Relaxed structures from a DFT study of a C vacancy near the interface of SiO2 on the polar faces of 4H-SiC

They can include metastable forms and reference structures, such as a clean host or a free molecule. Learned potentials proposed many of the starting structures, and made any amorphous part.

A periodic cell (C90H8O63Si120, charge +2), relaxed in r2SCAN:
281
Lattice="11.0972 0 0 -0.4268 11.089 0 -0.8096 0.6209 25.9901" pbc="T T T"
C 4.059 4.647 0.502
C 4.931 1.646 0.644
C 3.169 7.639 0.618
C 7.96 1.056 0.729
C 0.971 5.317 0.719
C 6.157 6.876 0.695
C 8.277 9.04 0.697
C 10.849 0.126 0.756
C 1.885 2.395 0.756
C 10.012 3.066 0.778
C 7.031 3.904 0.773
C 9.184 6.082 0.808
C 0.183 8.303 0.799
C 5.303 9.829 0.78
C 2.316 10.575 0.753
Si 3.625 2.91 1.225
Si 2.753 5.867 1.158
Si 6.595 2.188 1.338
Si 5.737 5.143 1.284
Si 7.853 7.334 1.342
Si 4.876 8.097 1.322
Si 1.896 8.832 1.332
Si 7.034 10.335 1.258
Si 1.458 0.674 1.37
Si 0.604 3.593 1.371
Si 8.737 4.332 1.378
Si -0.225 6.599 1.427
Si 9.983 9.513 1.367
Si 4.032 11.055 1.353
Si 9.633 1.379 1.484
C 2.75 5.856 3.124
C 6.594 2.163 3.233
C 3.619 2.91 3.162
C 5.727 5.124 3.193
C 7.874 7.331 3.233
C 4.877 8.084 3.215
C 1.905 8.817 3.23
C 7.033 10.323 3.189
C 4.034 11.048 3.24
C 1.468 0.68 3.258
C 9.601 1.4 3.327
C 0.618 3.622 3.259
C 8.735 4.369 3.259
C -0.222 6.584 3.287
C 9.999 9.533 3.257
Si 6.171 0.441 3.85
Si 3.184 1.19 3.846
Si 5.309 3.399 3.832
Si 2.34 4.138 3.81
Si 7.437 5.606 3.845
Si 4.448 6.353 3.814
Si 1.496 7.084 3.842
Si 6.591 8.583 3.826
Si 0.21 1.907 3.91
Si 8.298 2.645 3.879
Si 10.444 4.856 3.882
Si 9.581 7.816 3.879
Si 3.606 9.318 3.855
Si 0.618 10.038 3.87
Si 8.725 10.763 3.888
C 5.313 3.392 5.745
C 2.342 4.137 5.734
C 7.441 5.607 5.749
C 4.453 6.355 5.732
C 6.588 8.576 5.739
C 6.17 0.429 5.756
C 3.183 1.184 5.762
C 0.201 1.907 5.796
C 8.297 2.643 5.77
C 10.442 4.861 5.771
C 1.492 7.085 5.751
C 9.583 7.818 5.773
C 3.606 9.315 5.763
C 0.62 10.04 5.778
C 8.722 10.765 5.782
Si 1.481 0.678 6.394
Si 9.578 1.406 6.377
Si 6.587 2.151 6.366
Si 3.612 2.906 6.373
Si 0.639 3.639 6.372
Si 8.727 4.372 6.365
Si 5.729 5.123 6.354
Si 2.762 5.854 6.373
Si -0.218 6.589 6.364
Si 7.863 7.338 6.357
Si 4.884 8.079 6.363
Si 1.906 8.809 6.381
Si 10.008 9.541 6.391
Si 7.013 10.288 6.387
Si 4.037 11.038 6.377
C 7.859 7.343 8.248
C 1.481 0.679 8.305
C 9.577 1.402 8.263
C 6.584 2.141 8.266
C 3.612 2.899 8.289
C 0.643 3.638 8.264
C 8.731 4.369 8.257
C 5.724 5.124 8.255
C 2.758 5.851 8.289
C -0.215 6.593 8.255
C 4.884 8.077 8.28
C 1.907 8.808 8.293
C 10.009 9.545 8.291
C 7.011 10.291 8.301
C 4.035 11.036 8.298
Si 10.038 3.118 8.847
Si 6.994 3.873 8.835
Si 9.159 6.125 8.827
Si 7.877 0.931 8.911
Si 4.885 1.675 8.917
Si 1.91 2.414 8.918
Si 4.032 4.618 8.917
Si 1.05 5.357 8.905
Si 6.162 6.842 8.889
Si 3.186 7.572 8.911
Si 0.195 8.311 8.9
Si 8.295 9.055 8.903
Si 5.307 9.796 8.914
Si 2.333 10.532 8.907
Si -0.667 11.276 8.904
C 10.049 3.104 10.72
C 6.983 3.863 10.698
C 9.155 6.131 10.688
C 7.88 0.933 10.842
C 1.908 2.417 10.84
C 4.033 4.611 10.848
C 1.047 5.351 10.828
C 6.156 6.842 10.807
C 3.189 7.567 10.838
C 0.195 8.307 10.809
C 8.289 9.055 10.814
C 2.34 10.531 10.84
C -0.666 11.28 10.809
C 4.885 1.677 10.877
C 5.299 9.801 10.871
Si 8.732 4.364 11.111
Si 1.471 0.687 11.4
Si 6.619 2.184 11.447
Si 5.766 5.097 11.398
Si -0.265 6.566 11.395
Si 7.875 7.307 11.399
Si 1.902 8.792 11.416
Si 10.009 9.552 11.401
Si 7.025 10.293 11.445
Si 4.029 11.049 11.39
Si 9.595 1.436 11.457
Si 3.588 2.905 11.515
Si 0.599 3.631 11.453
Si 2.754 5.839 11.46
Si 4.886 8.061 11.464
C 8.73 4.338 12.84
C 1.501 0.651 13.252
C 5.815 5.068 13.289
C -0.312 6.528 13.306
C 7.883 7.276 13.305
C 1.858 8.775 13.317
C 10.001 9.56 13.28
C 6.978 10.286 13.35
O 4.084 11.198 13.305
C 6.62 2.186 13.4
C 0.563 3.625 13.409
C 2.771 5.844 13.385
C 4.913 8.037 13.448
C 9.597 1.452 13.463
C 3.579 2.9 13.526
Si 7.637 5.437 13.826
Si 8.37 2.887 13.912
Si 10.186 4.784 13.868
Si 1.368 7.008 13.929
Si 9.578 7.816 13.868
Si 0.596 10.04 13.895
Si 6.205 0.476 13.966
Si 0.252 1.878 13.996
Si 5.351 3.412 14.009
Si 4.548 6.234 13.96
Si 6.663 8.523 14.009
Si 8.724 10.785 13.958
Si 3.094 1.165 14.103
Si 2.226 4.182 14.078
Si 3.44 8.799 14.185
C 8.72 4.409 15.174
H 1.245 7.111 15.379
O 5.84 0.393 15.531
O 9.537 7.952 15.495
O 0.732 10.205 15.53
O 0.616 1.697 15.637
O 5.533 3.615 15.632
O 4.752 6.128 15.586
O 6.982 8.565 15.629
O 8.718 10.519 15.581
O 1.956 4.448 15.686
O 3.278 8.783 15.766
Si 1.728 0.542 16.118
Si 8.488 9.007 16.164
H 8.705 4.447 16.259
Si 5.166 4.889 16.574
Si 6.141 0.682 17.122
O 7.421 1.656 17.248
H 10.483 1.841 17.151
Si 2.356 5.028 17.158
O 2.369 6.647 17.188
Si 3.031 8.112 17.28
O 3.853 4.491 17.422
O 4.823 1.436 17.697
O 6.241 5.301 17.689
O 8.761 8.956 17.719
O 1.47 11.495 17.718
O 5.959 10.316 17.793
O 9.994 1.484 17.899
O 4.51 8.052 17.89
O 2.043 9.034 18.137
Si 8.571 2.09 18.333
O 8.663 3.72 18.437
O 1.465 4.435 18.356
O 8.943 6.437 18.652
Si 5.568 8.996 18.673
Si 8.423 7.949 18.942
Si 1.517 10.353 18.933
Si 4.572 2.17 19.144
O 6.809 8.043 19.054
O 3.019 2.542 19.343
Si 5.899 4.997 19.294
O 5.526 3.429 19.365
Si 8.715 5.016 19.428
O 0.065 10.153 19.594
O 8.136 1.398 19.727
Si 1.879 3.614 19.717
H 4.839 5.857 19.811
O 4.874 9.499 20.02
O 7.265 5.178 20.135
O 5.058 1.093 20.229
O 9.141 8.55 20.237
O 2.544 10.669 20.152
O 0.548 2.873 20.257
O 9.855 4.794 20.536
Si 4.091 10.735 20.683
Si -0.971 9.715 20.778
O 2.411 4.615 20.895
Si 8.636 1.138 21.247
Si -0.524 3.548 21.292
O 9.224 10.96 21.275
O 9.469 2.458 21.7
O 1.047 6.685 21.741
O -0.16 9.049 22.01
O 7.324 0.91 22.18
Si 1.624 5.234 22.187
O 4.504 10.671 22.238
O 0.371 4.21 22.491
Si 0.211 7.658 22.734
Si 5.615 11.526 23.078
O 9.97 6.838 23.192
O 2.507 5.496 23.516
O 5.216 1.58 23.827
O 1.156 7.937 24.023
O 8.836 4.489 24.095
O 4.124 3.716 24.225
O 9.764 2.054 24.307
O 5.067 6.009 24.303
O 3.942 8.21 24.262
O 6.681 8.258 24.273
O 2.39 10.14 24.331
O 8.709 10.393 24.326
O 6.161 10.665 24.314
O -0.002 11.256 24.325
O 2.617 1.608 24.365
Si 9.594 5.91 24.461
Si 3.674 5.187 24.604
Si 4.074 2.22 24.747
Si 5.321 7.529 24.812
Si 2.446 8.583 24.755
Si 7.321 9.68 24.832
Si 1.497 11.34 24.897
Si 9.631 11.646 24.878
Si 8.798 3.146 25.036
O 7.447 2.158 25.321
O -0.091 5.689 25.278
O 8.556 6.794 25.351
H 0.994 3.026 25.65
H 6.251 4.512 25.667
H -0.646 8.876 25.693
H 4.458 10.46 25.677

A periodic cell (C90H8O63Si120, charge +2), relaxed in r2SCAN:
281
Lattice="11.0972 0 0 -0.4268 11.089 0 -0.8096 0.6209 25.9901" pbc="T T T"
C 4.056 4.635 0.501
C 3.167 7.628 0.624
C 7.955 1.042 0.74
C 4.93 1.634 0.65
C 0.967 5.302 0.727
C 6.153 6.864 0.7
C 8.27 9.032 0.697
C 10.846 0.117 0.759
C 1.882 2.385 0.762
C 10.007 3.052 0.784
C 7.029 3.892 0.78
C 9.181 6.07 0.813
C 0.179 8.293 0.804
C 5.301 9.818 0.783
C 2.313 10.563 0.757
Si 3.623 2.9 1.227
Si 2.75 5.855 1.16
Si 6.591 2.177 1.346
Si 5.733 5.132 1.287
Si 7.849 7.325 1.344
Si 4.873 8.087 1.326
Si 1.893 8.821 1.336
Si 7.03 10.324 1.266
Si 1.454 0.664 1.373
Si 0.6 3.581 1.379
Si 8.734 4.32 1.385
Si -0.229 6.588 1.431
Si 9.978 9.504 1.368
Si 4.029 11.045 1.357
Si 9.629 1.367 1.491
C 2.748 5.848 3.128
C 6.592 2.156 3.243
C 3.617 2.903 3.167
C 5.726 5.116 3.199
C 7.873 7.324 3.237
C 4.876 8.076 3.221
C 1.902 8.81 3.236
C 7.032 10.316 3.197
C 4.032 11.04 3.246
C 1.465 0.673 3.264
C 9.599 1.393 3.334
C 0.615 3.614 3.267
C 8.733 4.362 3.267
C -0.224 6.577 3.293
C 9.996 9.526 3.26
Si 3.182 1.184 3.849
Si 5.308 3.393 3.838
Si 2.337 4.131 3.815
Si 4.446 6.345 3.818
Si 1.494 7.076 3.846
Si 6.59 8.575 3.832
Si 6.169 0.434 3.856
Si 0.206 1.901 3.916
Si 8.297 2.639 3.887
Si 10.442 4.85 3.89
Si 7.436 5.6 3.852
Si 9.579 7.81 3.885
Si 3.604 9.311 3.858
Si 0.615 10.031 3.874
Si 8.725 10.756 3.894
C 2.34 4.134 5.741
C 4.453 6.348 5.738
C 6.59 8.573 5.746
C 6.17 0.426 5.765
C 3.182 1.181 5.769
C 0.197 1.906 5.803
C 8.298 2.641 5.78
C 5.313 3.39 5.754
C 10.44 4.858 5.781
C 7.441 5.605 5.759
C 1.491 7.078 5.755
C 9.583 7.816 5.781
C 3.606 9.311 5.77
C 0.618 10.036 5.783
C 8.725 10.764 5.788
Si 1.475 0.678 6.394
Si 9.577 1.404 6.39
Si 6.59 2.15 6.372
Si 3.61 2.906 6.377
Si 0.637 3.638 6.382
Si 8.726 4.371 6.379
Si 5.731 5.12 6.366
Si 2.762 5.852 6.381
Si -0.219 6.586 6.375
Si 7.865 7.336 6.37
Si 4.885 8.071 6.363
Si 1.903 8.802 6.38
Si 10.008 9.539 6.403
Si 7.019 10.286 6.39
Si 4.037 11.035 6.375
C 1.472 0.686 8.301
C 9.576 1.404 8.279
C 6.592 2.143 8.274
C 3.61 2.904 8.295
C 0.644 3.639 8.274
C 8.73 4.37 8.273
C 5.729 5.122 8.268
C 2.76 5.853 8.296
C -0.214 6.593 8.265
C 7.862 7.347 8.263
C 4.886 8.069 8.278
C 1.903 8.801 8.289
C 10.009 9.548 8.307
C 7.023 10.295 8.302
C 4.036 11.033 8.318
Si 9.162 6.126 8.845
Si 7.878 0.932 8.933
Si 4.895 1.696 8.897
Si 1.907 2.417 8.929
Si 10.039 3.121 8.866
Si 6.997 3.873 8.862
Si 4.035 4.626 8.93
Si 1.052 5.359 8.919
Si 6.168 6.841 8.905
Si 3.187 7.574 8.922
Si 0.193 8.31 8.914
Si 8.297 9.059 8.927
Si 5.334 9.776 8.886
Si 2.302 10.526 8.875
Si -0.668 11.28 8.922
C 10.052 3.111 10.738
C 6.982 3.854 10.731
C 9.159 6.136 10.704
C 1.053 5.357 10.838
C 6.161 6.851 10.818
C 3.194 7.581 10.845
C 0.198 8.315 10.82
C 8.284 9.074 10.845
C 5.326 9.79 10.844
C 2.312 10.534 10.808
C -0.659 11.292 10.83
C 7.881 0.939 10.869
C 4.894 1.687 10.888
C 1.913 2.423 10.851
C 4.04 4.617 10.853
Si 4.031 11.029 11.046
Si 8.733 4.369 11.135
Si 1.473 0.704 11.43
Si 5.771 5.108 11.419
Si -0.257 6.574 11.415
Si 7.881 7.317 11.419
Si 1.902 8.801 11.441
Si 10.014 9.562 11.424
Si 9.597 1.446 11.483
Si 6.625 2.17 11.511
Si 3.593 2.917 11.524
Si 0.603 3.64 11.473
Si 2.762 5.851 11.473
Si 4.891 8.07 11.49
Si 7.019 10.319 11.505
C 8.736 4.348 12.864
C 1.522 0.673 13.297
C 5.816 5.11 13.305
C -0.278 6.553 13.318
C 7.902 7.289 13.317
C 1.901 8.84 13.327
C 10.014 9.576 13.296
C 0.573 3.636 13.431
C 2.789 5.865 13.384
C 4.915 8.114 13.45
C 6.977 10.315 13.427
C 9.598 1.463 13.472
C 6.604 2.177 13.485
C 3.615 2.897 13.499
Si 7.644 5.458 13.843
O 4 10.98 13.83
Si 10.204 4.811 13.886
Si 1.424 7.079 13.926
Si 9.602 7.827 13.88
Si 0.609 10.058 13.931
Si 0.24 1.893 14.031
Si 8.38 2.904 13.953
Si 5.356 3.457 14.028
Si 4.548 6.323 13.957
Si 6.678 8.532 14.027
Si 8.742 10.793 13.986
Si 3.137 1.178 14.066
Si 2.244 4.202 14.08
Si 3.535 9.172 14.145
Si 6.274 0.491 14.317
C 8.739 4.438 15.195
H 1.264 7.179 15.367
O 9.569 7.956 15.506
O 5.499 3.685 15.649
O 4.774 6.22 15.579
O 7.02 8.545 15.647
O 0.664 10.226 15.571
O 8.741 10.523 15.61
O 2.94 1.036 15.667
O 0.441 1.679 15.684
O 1.989 4.469 15.684
O 3.312 8.952 15.731
Si 8.522 9.004 16.185
Si 1.499 0.549 16.297
H 8.725 4.484 16.28
Si 5.173 4.989 16.572
Si 6.212 0.696 16.893
O 7.488 1.664 17.149
H 10.425 1.832 17.136
Si 2.361 5.124 17.137
O 2.35 6.741 17.107
Si 3.029 8.208 17.192
O 3.864 4.631 17.439
O 4.913 1.422 17.568
O 5.974 10.305 17.554
O 6.269 5.382 17.674
O 8.818 8.959 17.739
O 4.497 8.076 17.822
O 10.004 1.508 17.942
O 1.201 11.502 17.881
O 2.054 9.101 18.102
Si 8.559 2.093 18.318
O 1.468 4.536 18.337
O 8.636 3.721 18.423
Si 5.575 9.043 18.533
O 8.934 6.434 18.641
Si 8.407 7.943 18.935
Si 4.603 2.184 18.995
O 6.793 8.079 18.96
Si 1.452 10.316 18.998
O 3.05 2.602 19.168
O 5.578 3.427 19.227
Si 5.915 5.006 19.261
Si 8.714 5.014 19.417
Si 1.915 3.645 19.643
O 8.098 1.388 19.7
O 0.037 9.999 19.677
H 4.842 5.824 19.815
O 4.909 9.619 19.864
O 7.267 5.177 20.132
O 4.997 1.149 20.153
O 0.596 2.882 20.188
O 2.514 10.655 20.182
O 9.056 8.496 20.29
O 9.87 4.777 20.505
Si 4.087 10.777 20.61
Si 10.058 9.643 20.835
O 2.447 4.606 20.861
Si 8.626 1.131 21.215
Si -0.486 3.526 21.232
O 9.174 10.924 21.271
O 9.516 2.424 21.639
O 1.055 6.669 21.742
O -0.241 9.004 22.088
O 7.323 0.952 22.173
Si 1.647 5.209 22.155
O 4.537 10.681 22.156
O 0.4 4.176 22.445
Si 0.204 7.61 22.754
Si 5.618 11.52 23.045
O 9.974 6.769 23.195
O 2.519 5.461 23.497
O 5.199 1.542 23.824
O 1.158 7.896 24.038
O 8.816 4.463 24.103
O 4.147 3.698 24.237
O 9.746 2.035 24.3
O 5.067 5.997 24.306
O 3.941 8.201 24.269
O 6.683 8.238 24.285
O 2.376 10.121 24.329
O 8.708 10.376 24.331
O 6.16 10.64 24.272
O -0.006 11.249 24.329
O 2.612 1.598 24.374
Si 9.587 5.872 24.473
Si 3.676 5.168 24.598
Si 4.075 2.2 24.75
Si 5.318 7.516 24.817
Si 2.441 8.566 24.759
Si 7.314 9.669 24.826
Si 1.493 11.327 24.899
Si 9.625 11.633 24.877
Si 8.786 3.122 25.041
O 7.434 2.139 25.331
O -0.096 5.655 25.29
O 8.559 6.774 25.357
H 0.99 3.018 25.656
H 6.249 4.499 25.675
H -0.649 8.865 25.698
H 4.461 10.452 25.679

A periodic cell (C90H8O63Si120), relaxed in r2SCAN:
281
Lattice="11.0972 0 0 -0.4268 11.089 0 -0.8096 0.6209 25.9901" pbc="T T T"
C 4.048 4.653 0.5
C 4.923 1.649 0.647
C 3.156 7.647 0.623
C 7.945 1.063 0.739
C 0.959 5.322 0.727
C 6.143 6.884 0.703
C 8.26 9.052 0.701
C 10.836 0.135 0.763
C 1.871 2.403 0.759
C 9.997 3.073 0.785
C 7.017 3.912 0.781
C 9.172 6.091 0.807
C 0.169 8.312 0.803
C 5.29 9.836 0.783
C 2.304 10.583 0.756
Si 3.613 2.916 1.23
Si 2.741 5.874 1.168
Si 5.722 5.151 1.296
Si 4.862 8.106 1.334
Si 1.882 8.841 1.341
Si 7.018 10.343 1.274
Si 1.444 0.683 1.379
Si 6.581 2.196 1.353
Si 0.59 3.6 1.383
Si 8.723 4.342 1.387
Si -0.239 6.608 1.433
Si 7.839 7.344 1.351
Si 9.967 9.523 1.378
Si 4.02 11.062 1.364
Si 9.617 1.387 1.496
C 2.736 5.867 3.127
C 6.577 2.175 3.24
C 3.604 2.921 3.162
C 5.711 5.136 3.199
C 7.858 7.344 3.237
C 4.861 8.096 3.221
C 1.889 8.829 3.233
C 7.016 10.335 3.197
C 4.018 11.058 3.245
C 1.451 0.691 3.261
C 9.583 1.41 3.332
C 0.601 3.633 3.262
C 8.718 4.382 3.262
C -0.239 6.596 3.288
C 9.981 9.545 3.262
Si 5.293 3.412 3.846
Si 2.323 4.15 3.82
Si 4.432 6.367 3.831
Si 6.574 8.595 3.846
Si 6.154 0.452 3.868
Si 3.167 1.202 3.858
Si 0.191 1.919 3.921
Si 8.281 2.658 3.892
Si 10.427 4.869 3.894
Si 7.421 5.62 3.859
Si 1.479 7.096 3.852
Si 9.564 7.828 3.893
Si 3.59 9.33 3.871
Si 0.6 10.049 3.883
Si 8.706 10.774 3.907
C 5.295 3.409 5.749
C 2.322 4.154 5.733
C 4.437 6.374 5.742
C 1.472 7.099 5.749
C 6.151 0.443 5.764
C 3.164 1.199 5.762
C 0.176 1.924 5.796
C 8.278 2.66 5.772
C 10.421 4.877 5.774
C 7.424 5.624 5.755
C 9.563 7.832 5.778
C 6.57 8.592 5.752
C 3.588 9.33 5.768
C 0.598 10.053 5.779
C 8.699 10.779 5.794
Si 1.457 0.696 6.403
Si 9.554 1.423 6.395
Si 6.57 2.166 6.384
Si 3.591 2.922 6.385
Si 0.618 3.656 6.383
Si 8.707 4.388 6.384
Si 5.713 5.139 6.374
Si 2.742 5.873 6.387
Si -0.237 6.605 6.381
Si 7.845 7.354 6.381
Si 4.866 8.1 6.395
Si 1.886 8.821 6.394
Si 9.987 9.554 6.412
Si 6.988 10.304 6.421
Si 4.017 11.053 6.4
C 1.447 0.701 8.288
C 9.546 1.42 8.269
C 6.567 2.158 8.265
C 3.589 2.924 8.28
C 0.62 3.658 8.261
C 8.709 4.385 8.265
C 5.712 5.144 8.261
C 2.739 5.876 8.286
C -0.234 6.611 8.261
C 7.841 7.362 8.263
C 4.867 8.107 8.303
C 1.886 8.823 8.283
C 9.983 9.557 8.301
C 6.979 10.309 8.327
C 4.008 11.058 8.299
Si 9.143 6.139 8.849
Si 7.846 0.946 8.947
Si 4.865 1.697 8.93
Si 1.887 2.431 8.919
Si 10.017 3.132 8.863
Si 6.972 3.882 8.863
Si 4.014 4.646 8.919
Si 1.034 5.374 8.917
Si 6.143 6.865 8.919
Si 3.169 7.599 8.936
Si 0.182 8.329 8.921
Si 8.265 9.076 8.941
Si 2.299 10.553 8.908
Si -0.698 11.293 8.911
Si 5.266 9.835 8.989
C 10.032 3.113 10.726
C 6.966 3.861 10.724
C 9.148 6.137 10.702
C 4.861 1.733 10.83
C 1.887 2.435 10.823
C 4.021 4.661 10.822
C 1.039 5.365 10.826
C 6.146 6.867 10.821
C 3.179 7.601 10.846
C 0.189 8.321 10.82
C 8.254 9.076 10.847
C 2.263 10.558 10.775
C -0.721 11.295 10.796
C 7.847 0.946 10.873
C 5.23 9.869 10.952
Si 8.714 4.367 11.132
Si 1.411 0.696 11.378
Si 5.756 5.115 11.412
Si -0.262 6.58 11.412
Si 7.868 7.317 11.42
Si 1.907 8.842 11.447
Si 9.993 9.562 11.414
Si 9.56 1.447 11.481
Si 6.569 2.161 11.506
Si 3.586 2.96 11.476
Si 0.588 3.642 11.461
Si 2.748 5.875 11.467
Si 4.876 8.099 11.524
Si 6.972 10.322 11.536
Si 3.867 11.179 11.534
C 8.725 4.315 12.858
C 1.423 0.678 13.221
C 5.819 5.052 13.297
C -0.262 6.538 13.311
C 7.922 7.252 13.314
C 1.975 8.852 13.344
C 10.044 9.549 13.282
C 3.573 2.949 13.425
C 0.561 3.632 13.415
C 2.782 5.862 13.376
C 7.056 10.266 13.442
C 9.584 1.452 13.475
C 6.567 2.093 13.493
C 4.955 8.002 13.465
Si 3.165 1.13 13.715
Si 7.636 5.424 13.832
Si 8.342 2.861 13.94
Si 10.196 4.789 13.872
Si 4.556 6.257 13.949
Si 1.448 7.091 13.925
Si 9.621 7.806 13.861
Si 0.646 10.05 13.885
Si 0.237 1.882 14.007
Si 5.328 3.387 13.991
Si 2.243 4.189 14.044
Si 6.704 8.489 14.019
Si 8.779 10.764 13.973
Si 3.657 9.086 14.249
O 4.432 10.558 14.346
Si 6.311 0.345 14.402
C 8.724 4.409 15.182
O 3.034 0.954 15.387
H 1.27 7.132 15.372
O 9.593 7.928 15.493
O 0.697 10.211 15.527
O 5.486 3.608 15.621
O 4.744 6.132 15.585
O 8.791 10.503 15.607
O 0.526 1.67 15.658
O 2.014 4.421 15.671
O 7.047 8.52 15.651
O 3.257 8.698 15.773
Si 1.649 0.537 16.153
Si 8.553 8.985 16.16
H 8.71 4.457 16.267
Si 5.171 4.896 16.55
Si 6.293 0.663 16.874
H 10.512 1.706 17.121
Si 2.377 5.006 17.142
O 7.56 1.633 17.201
O 2.34 6.615 17.232
Si 3.025 8.079 17.252
O 4.977 1.41 17.547
O 3.886 4.52 17.455
O 6.285 5.301 17.642
O 5.99 10.276 17.609
O 8.856 8.94 17.719
O 1.393 11.47 17.755
O 4.503 8.015 17.892
O 10.098 1.481 17.968
O 2.045 8.999 18.144
Si 8.65 2.069 18.321
O 1.487 4.374 18.331
O 8.724 3.702 18.416
Si 5.604 8.993 18.55
O 9.003 6.42 18.651
Si 8.458 7.931 18.913
Si 1.521 10.317 18.924
Si 4.673 2.131 18.984
O 6.844 8.034 18.959
Si 5.959 4.963 19.235
O 3.119 2.523 19.251
O 5.623 3.387 19.267
Si 8.774 4.991 19.404
O 0.09 10.1 19.64
O 8.181 1.4 19.723
Si 1.958 3.558 19.666
H 4.898 5.793 19.796
O 4.975 9.533 19.926
O 5.113 1.078 20.115
O 7.317 5.15 20.101
O 2.585 10.643 20.122
O 9.131 8.515 20.248
O 0.643 2.81 20.254
O 9.919 4.742 20.509
Si 4.147 10.734 20.589
Si -0.972 9.673 20.787
O 2.46 4.578 20.86
Si 8.668 1.124 21.236
Si -0.449 3.497 21.256
O 9.219 10.917 21.289
O 9.547 2.414 21.693
O 1.069 6.653 21.731
O -0.172 9.009 22.033
Si 1.667 5.198 22.147
O 7.35 0.94 22.181
O 4.545 10.685 22.158
O 0.424 4.17 22.467
Si 0.226 7.615 22.728
Si 5.624 11.53 23.038
O 9.984 6.796 23.185
O 2.536 5.47 23.488
O 5.199 1.56 23.807
O 1.17 7.901 24.02
O 8.819 4.487 24.102
O 4.157 3.714 24.243
O 9.742 2.058 24.316
O 5.066 6.019 24.308
O 3.938 8.222 24.27
O 6.675 8.26 24.288
O 2.362 10.136 24.328
O 8.702 10.397 24.336
O 6.154 10.663 24.282
O -0.013 11.275 24.33
O 2.616 1.611 24.369
Si 9.59 5.899 24.467
Si 3.679 5.182 24.603
Si 4.08 2.212 24.749
Si 5.312 7.537 24.825
Si 2.436 8.582 24.76
Si 7.308 9.691 24.835
Si 1.486 11.347 24.902
Si 9.618 11.654 24.888
Si 8.778 3.148 25.047
O 7.422 2.168 25.328
O -0.097 5.682 25.286
O 8.557 6.798 25.348
H 0.978 3.035 25.654
H 6.236 4.518 25.676
H -0.663 8.887 25.697
H 4.45 10.47 25.68
